Relaxed structures: I4/mmm NbGa3(001) on Fm-3m TiN(100)

5 cells of NbGa3(001) on 8 of TiN(100), with [2-10] along [001]; the film is strained by +0.2% and +0.2% in the plane and −0.1% along its normal. The learned potential PET-MAD placed the film on the substrate, for up to three pairs of terminations. DFT then relaxed up to 6 Å on each side of the interface, with the rest of the substrate held and the rest of the film rigid, and the same atoms of each slab alone.

The interface (45 Ga, 48 N, 15 Nb and 48 Ti atoms), relaxed in r2SCAN+rVV10:
156
Lattice="5.9858 5.9858 0 -5.9858 5.9858 0 0 0 38.4" pbc="T T F"
N -2.991 2.993 7.2
N 0.001 2.993 7.2
N -5.984 5.985 7.2
N -2.992 5.985 7.2
N 0.001 5.985 7.2
N 2.994 5.985 7.2
N -2.992 8.978 7.2
N 0.001 8.978 7.2
Ti -1.496 4.487 7.383
Ti 1.496 4.487 7.383
Ti -4.489 7.48 7.383
Ti -1.496 7.48 7.383
Ti 1.496 7.48 7.383
Ti 4.489 7.48 7.383
Ti -1.496 10.473 7.383
Ti 1.496 10.473 7.383
Ti -0.002 2.991 9.384
Ti 2.991 2.991 9.384
N -1.497 4.488 9.364
N 1.496 4.488 9.364
Ti -2.995 5.984 9.384
Ti -0.002 5.984 9.384
Ti 2.991 5.984 9.384
Ti 5.984 5.984 9.384
N -4.49 7.481 9.364
N -1.497 7.481 9.364
N 1.496 7.481 9.364
N 4.489 7.481 9.364
Ti -0.002 8.977 9.384
Ti 2.991 8.977 9.384
N -1.497 10.473 9.364
N 1.496 10.473 9.364
Ti 1.494 1.496 11.464
N -0.001 2.992 11.493
N 2.992 2.992 11.493
Ti -1.499 4.489 11.464
Ti 1.494 4.489 11.464
Ti 4.487 4.489 11.464
N -2.993 5.984 11.493
N -0.001 5.984 11.493
N 2.992 5.984 11.493
N 5.985 5.984 11.493
Ti -1.499 7.482 11.464
Ti 1.494 7.482 11.464
Ti 4.487 7.482 11.464
N -0.001 8.977 11.493
N 2.992 8.977 11.493
Ti 1.494 10.475 11.464
N 1.492 1.498 13.599
Ti 0.027 3.039 13.592
Ti 2.983 2.985 13.609
N -1.5 4.487 13.598
N 1.495 4.489 13.568
N 4.49 4.492 13.598
Ti 2.962 5.939 13.592
Ti -5.941 5.956 13.591
Ti -2.985 5.976 13.608
Ti 0.008 5.994 13.61
N -1.498 7.482 13.63
N 1.498 7.48 13.597
N 4.488 7.482 13.559
Ti -0.01 8.988 13.611
Ti 2.945 9.007 13.592
N 1.495 10.475 13.568
Ti -1.498 1.498 15.65
N 0.002 0.003 15.709
Ti 1.479 1.516 15.746
N -0.004 2.996 15.709
Ti -4.489 4.489 15.679
Ti -1.517 4.473 15.741
Ti 1.495 4.489 15.679
N 2.995 5.983 15.709
Ti 1.513 7.462 15.736
N 2.989 8.976 15.71
Ti -1.477 10.492 15.742
N -2.985 6.005 15.778
N -0.02 5.995 15.779
Ti -1.498 7.482 15.815
N -2.975 8.97 15.777
N -0.01 8.96 15.778
N 4.488 7.483 17.607
N -4.489 4.489 17.691
N 1.495 4.49 17.691
Ti -0.053 3.076 17.805
Ti 3.043 5.906 17.808
Ti -5.905 6.036 17.806
Ti 2.91 8.926 17.808
N 1.466 1.573 17.897
Ti 2.983 2.99 17.925
N -1.573 4.46 17.9
Ti -2.988 5.974 17.93
Ti 0.013 5.993 17.928
N 1.526 7.407 17.901
Ti -0.005 8.991 17.923
N -1.422 10.505 17.898
N -1.496 7.483 17.965
Ga -1.493 1.497 19.734
Nb 1.039 2.05 20.108
Nb -2.061 4.023 20.123
Nb 1.968 6.91 20.132
Nb -0.935 10.937 20.117
Nb -1.493 7.492 20.258
Ga 2.694 4.041 20.372
Ga 0.303 4.923 20.369
Ga -4.057 5.673 20.366
Ga 1.049 9.268 20.375
Ga 0.256 0.842 22.433
Ga -0.829 3.249 22.435
Ga -2.002 5.69 22.428
Ga 3.837 5.746 22.432
Ga 0.308 6.981 22.432
Ga -3.295 8 22.429
Ga 2.753 8.147 22.435
Ga -0.984 9.293 22.433
Ga -4.479 4.494 22.694
Ga 1.504 4.508 22.694
Nb -1.488 1.505 24.631
Nb 3.29 3.903 24.645
Nb -0.284 5.09 24.644
Nb -3.89 6.284 24.644
Nb 0.908 8.695 24.646
Ga 0.903 2.678 24.704
Ga -2.663 3.896 24.707
Ga 2.105 6.318 24.708
Ga -1.491 7.489 24.677
Ga -0.317 11.084 24.706
Ga 0.304 0.907 26.867
Ga -0.89 3.302 26.866
Ga -4.482 4.499 26.866
Ga 1.501 4.499 26.867
Ga -2.09 5.696 26.867
Ga 3.898 5.697 26.866
Ga 0.307 6.894 26.866
Ga -3.285 8.091 26.866
Ga 2.698 8.09 26.867
Ga -0.893 9.287 26.867
Nb 0.902 2.699 28.965
Nb -2.69 3.896 28.965
Nb 2.099 6.29 28.965
Nb -1.493 7.487 28.965
Nb -0.295 11.079 28.965
Ga -1.491 1.503 29.118
Ga 3.298 3.897 29.118
Ga -0.293 5.094 29.118
Ga -3.885 6.291 29.118
Ga 0.904 8.686 29.118
Ga 0.304 0.91 31.275
Ga -0.899 3.305 31.289
Ga -4.491 4.502 31.289
Ga 1.501 4.501 31.275
Ga -2.091 5.699 31.275
Ga 3.889 5.699 31.289
Ga 0.298 6.897 31.289
Ga -3.294 8.094 31.289
Ga 2.698 8.093 31.275
Ga -0.894 9.29 31.275

The strained slab of I4/mmm NbGa3(001) alone (45 Ga and 15 Nb atoms), relaxed in r2SCAN+rVV10:
60
Lattice="5.9858 5.9858 0 -5.9858 5.9858 0 0 0 25.6" pbc="T T F"
Ga -3.88 6.307 7.149
Ga 0.914 8.697 7.15
Ga -1.483 1.516 7.151
Ga 3.308 3.913 7.151
Ga -0.288 5.105 7.15
Nb 0.912 2.715 7.626
Nb -2.682 3.913 7.626
Nb 2.107 6.304 7.626
Nb -1.483 7.503 7.627
Nb -0.285 11.093 7.626
Ga 0.313 0.919 9.674
Ga -0.884 3.314 9.674
Ga -4.476 4.511 9.675
Ga 1.51 4.511 9.675
Ga -2.081 5.708 9.674
Ga 3.904 5.708 9.674
Ga 0.312 6.906 9.674
Ga -3.279 8.102 9.674
Ga 2.707 8.102 9.674
Ga -0.885 9.299 9.674
Ga 0.911 2.714 11.843
Ga -2.681 3.911 11.843
Ga 2.108 6.306 11.843
Ga -1.484 7.503 11.843
Ga -0.287 11.094 11.843
Nb -1.484 1.517 11.92
Nb 3.305 3.911 11.92
Nb -0.287 5.108 11.92
Nb -3.878 6.306 11.92
Nb 0.911 8.7 11.92
Ga 0.311 0.921 14.099
Ga -0.883 3.316 14.098
Ga -4.475 4.513 14.098
Ga 1.508 4.512 14.099
Ga -2.083 5.709 14.099
Ga 3.905 5.71 14.098
Ga 0.314 6.907 14.098
Ga -3.278 8.104 14.098
Ga 2.705 8.104 14.099
Ga -0.886 9.301 14.099
Nb 0.908 2.712 16.197
Nb -2.683 3.909 16.197
Nb 2.106 6.303 16.197
Nb -1.486 7.5 16.197
Nb -0.289 11.092 16.197
Ga -1.484 1.516 16.35
Ga 3.305 3.911 16.35
Ga -0.287 5.108 16.35
Ga -3.878 6.305 16.35
Ga 0.91 8.699 16.35
Ga 0.31 0.923 18.507
Ga -0.893 3.319 18.521
Ga -4.484 4.516 18.521
Ga 1.508 4.515 18.507
Ga -2.084 5.712 18.507
Ga 3.896 5.713 18.521
Ga 0.304 6.91 18.521
Ga -3.287 8.107 18.521
Ga 2.705 8.106 18.507
Ga -0.887 9.303 18.507

The interface (45 Ga, 48 N, 15 Nb and 48 Ti atoms), relaxed in r2SCAN+rVV10:
156
Lattice="5.9858 5.9858 0 -5.9858 5.9858 0 0 0 38.4" pbc="T T F"
N -2.991 2.993 6.964
N 0.001 2.993 6.964
N -5.984 5.985 6.964
N -2.992 5.985 6.964
N 0.001 5.985 6.964
N 2.994 5.985 6.964
N -2.992 8.978 6.964
N 0.001 8.978 6.964
Ti -1.496 4.487 7.147
Ti 1.496 4.487 7.147
Ti -4.489 7.48 7.147
Ti -1.496 7.48 7.147
Ti 1.496 7.48 7.147
Ti 4.489 7.48 7.147
Ti -1.496 10.473 7.147
Ti 1.496 10.473 7.147
Ti -0.002 2.991 9.148
Ti 2.991 2.991 9.148
N -1.497 4.488 9.128
N 1.496 4.488 9.128
Ti -2.995 5.984 9.148
Ti -0.002 5.984 9.148
Ti 2.991 5.984 9.148
Ti 5.984 5.984 9.148
N -4.49 7.481 9.128
N -1.497 7.481 9.128
N 1.496 7.481 9.128
N 4.489 7.481 9.128
Ti -0.002 8.977 9.148
Ti 2.991 8.977 9.148
N -1.497 10.473 9.128
N 1.496 10.473 9.128
Ti 1.494 1.496 11.228
Ti -1.499 4.489 11.228
Ti 1.494 4.489 11.228
Ti 4.487 4.489 11.228
Ti -1.499 7.482 11.228
Ti 1.494 7.482 11.228
Ti 4.487 7.482 11.228
Ti 1.494 10.475 11.228
N -0.001 2.992 11.257
N 2.992 2.992 11.257
N -2.993 5.984 11.257
N -0.001 5.984 11.257
N 2.992 5.984 11.257
N 5.985 5.984 11.257
N -0.001 8.977 11.257
N 2.992 8.977 11.257
N -1.497 1.497 13.336
N 1.495 1.496 13.335
N -1.498 4.489 13.342
N 1.496 4.488 13.337
N 4.488 4.489 13.342
N -1.499 7.481 13.337
N 1.495 7.482 13.328
N 1.494 10.476 13.336
Ti -2.989 2.999 13.375
Ti -0.008 3.004 13.377
Ti -2.988 5.973 13.377
Ti -0.008 5.978 13.377
Ti 2.997 5.979 13.376
Ti 5.973 5.978 13.377
Ti -2.983 8.986 13.376
Ti -0.007 8.985 13.376
N -0.001 0.001 15.509
Ti -1.487 1.505 15.47
Ti 1.496 1.496 15.47
N 0 2.992 15.509
N 2.991 2.991 15.511
Ti -4.499 4.499 15.471
Ti -1.499 4.49 15.473
Ti 1.505 4.477 15.472
Ti 4.487 4.489 15.473
N -2.996 5.986 15.511
N 0.005 5.982 15.504
N 2.994 5.992 15.504
Ti -1.509 7.473 15.472
Ti 1.494 7.481 15.454
N -0.005 8.972 15.504
N 2.985 8.981 15.505
N -1.499 1.511 17.538
N 1.494 1.497 17.538
N 1.512 4.491 17.541
N -1.496 7.463 17.54
N 1.494 7.481 17.509
N 1.478 10.474 17.537
Ti 0.005 2.98 17.59
Ti 2.98 2.985 17.595
N -1.497 4.487 17.61
N 4.49 4.488 17.61
Ti -5.975 5.992 17.59
Ti -3.001 5.996 17.593
Ti 0.04 5.977 17.571
Ti 3 6.027 17.57
Ti -0.007 8.937 17.57
Ti 2.949 8.984 17.572
Ga -1.516 4.515 20.164
Ga 4.468 4.511 20.164
Ga -0.284 2.113 20.317
Ga 2.072 3.279 20.317
Ga -5.104 5.739 20.316
Ga 0.842 5.72 20.286
Ga -2.744 6.909 20.316
Ga 3.258 6.867 20.279
Ga -0.305 8.136 20.285
Ga 2.11 9.283 20.278
Nb -2.094 2.689 22.448
Ga 0.263 3.925 22.449
Ga -3.295 5.094 22.448
Ga 5.054 6.289 22.446
Ga 1.478 7.503 22.379
Nb 0.304 9.916 22.449
Nb 1.477 1.515 22.473
Nb 2.646 5.089 22.453
Nb -0.937 6.333 22.453
Ga -2.102 8.717 22.451
Ga 0.875 5.711 24.649
Ga 3.269 6.901 24.649
Ga -0.315 8.104 24.649
Ga 2.079 9.295 24.649
Ga -0.323 2.11 24.653
Ga 2.069 3.316 24.654
Ga -1.516 4.511 24.667
Ga 4.469 4.51 24.667
Ga -5.103 5.704 24.653
Ga -2.71 6.91 24.654
Nb 0.279 3.911 26.793
Nb -3.312 5.109 26.793
Nb 5.068 6.306 26.793
Nb 1.476 7.503 26.793
Nb -2.115 8.7 26.793
Ga 1.477 1.517 26.931
Ga -2.115 2.714 26.931
Ga 2.674 5.108 26.931
Ga -0.918 6.305 26.931
Ga 0.28 9.897 26.931
Ga -0.318 2.117 29.045
Ga 2.076 3.313 29.046
Ga -1.515 4.51 29.046
Ga 4.471 4.512 29.045
Ga -5.107 5.707 29.046
Ga 0.879 5.709 29.045
Ga -2.712 6.906 29.045
Ga 3.273 6.904 29.046
Ga -0.318 8.101 29.046
Ga 2.076 9.3 29.045
Nb 1.477 1.514 31.079
Nb -2.114 2.711 31.079
Nb 2.674 5.105 31.079
Nb -0.917 6.303 31.079
Nb 0.28 9.894 31.079
Ga 0.284 3.903 31.559
Ga -3.308 5.1 31.559
Ga 5.073 6.297 31.559
Ga 1.481 7.494 31.559
Ga -2.11 8.691 31.559

The strained slab of I4/mmm NbGa3(001) alone (45 Ga and 15 Nb atoms), relaxed in r2SCAN+rVV10:
60
Lattice="5.9858 5.9858 0 -5.9858 5.9858 0 0 0 25.6" pbc="T T F"
Ga 3.271 6.911 7.14
Ga -0.321 2.123 7.154
Ga 2.072 3.318 7.15
Ga -1.519 4.519 7.177
Ga 4.464 4.517 7.155
Ga -5.108 5.71 7.178
Ga 0.878 5.713 7.155
Ga -2.718 6.91 7.162
Ga -0.321 8.108 7.172
Ga 2.077 9.305 7.162
Ga 0.28 3.916 9.312
Ga -3.314 5.114 9.325
Ga 5.062 6.312 9.309
Ga 1.478 7.508 9.31
Ga -2.12 8.706 9.313
Nb 1.473 1.521 9.443
Nb -2.115 2.721 9.443
Nb 2.671 5.114 9.442
Nb -0.918 6.312 9.442
Nb 0.276 9.902 9.441
Ga -0.321 2.122 11.608
Ga 2.073 3.319 11.609
Ga -1.517 4.516 11.609
Ga 4.467 4.516 11.608
Ga -5.111 5.713 11.609
Ga 0.877 5.714 11.608
Ga -2.716 6.911 11.61
Ga 3.271 6.91 11.608
Ga -0.321 8.107 11.607
Ga 2.074 9.304 11.609
Nb 0.277 3.917 13.764
Nb -3.314 5.114 13.764
Nb 5.066 6.311 13.764
Nb 1.474 7.508 13.764
Nb -2.117 8.705 13.764
Ga 1.475 1.522 13.901
Ga -2.117 2.719 13.901
Ga 2.672 5.113 13.901
Ga -0.92 6.311 13.901
Ga 0.278 9.902 13.901
Ga -0.32 2.123 16.016
Ga 2.074 3.318 16.016
Ga -1.517 4.515 16.016
Ga 4.469 4.517 16.016
Ga -5.109 5.712 16.016
Ga 0.877 5.714 16.016
Ga -2.714 6.911 16.016
Ga 3.271 6.909 16.016
Ga -0.32 8.107 16.016
Ga 2.075 9.306 16.016
Nb 1.475 1.519 18.05
Nb -2.116 2.716 18.05
Nb 2.672 5.111 18.05
Nb -0.919 6.308 18.05
Nb 0.278 9.899 18.05
Ga 0.282 3.908 18.529
Ga -3.309 5.105 18.529
Ga 5.071 6.302 18.529
Ga 1.479 7.499 18.529
Ga -2.112 8.697 18.529
